Relaxed surfaces of InMg3N3 (P2/m)

Miller indices refer to the conventional cell with roughly a = 6.1 Å, b = 3.5 Å, c = 8.9 Å, beta = 103.3°. A slab's termination, or an adsorbate's site, needn't be the most stable one. Unless it was free, the lattice is the bulk crystal's, which may come from another functional.

A (001) slab (4 In, 12 Mg and 12 N atoms), relaxed in r2SCAN:
28
Lattice="3.527 0 0 0 6.1291 0 0 0 29.7029" pbc="T T F"
In 0 1.075 7.235
Mg 1.763 4.074 7.185
N 0 3.135 7.46
N 1.763 6.082 7.494
Mg 0 3.122 9.514
Mg 1.763 6.111 9.58
N 0 1.031 10.507
N 1.763 4.103 10.506
Mg 1.763 2.091 11.427
Mg 0 5.073 11.497
N 1.763 2.122 13.492
N 0 5.056 13.554
In 0 1.025 13.762
Mg 1.763 4.097 13.836
Mg 1.763 2.032 15.867
In 0 5.105 15.941
N 0 1.073 16.149
N 1.763 4.007 16.211
Mg 0 1.056 18.206
Mg 1.763 4.038 18.276
N 1.763 2.027 19.197
N 0 5.098 19.196
Mg 1.763 0.018 20.123
Mg 0 3.008 20.188
N 1.763 0.047 22.209
N 0 2.994 22.243
Mg 1.763 2.055 22.518
In 0 5.054 22.468
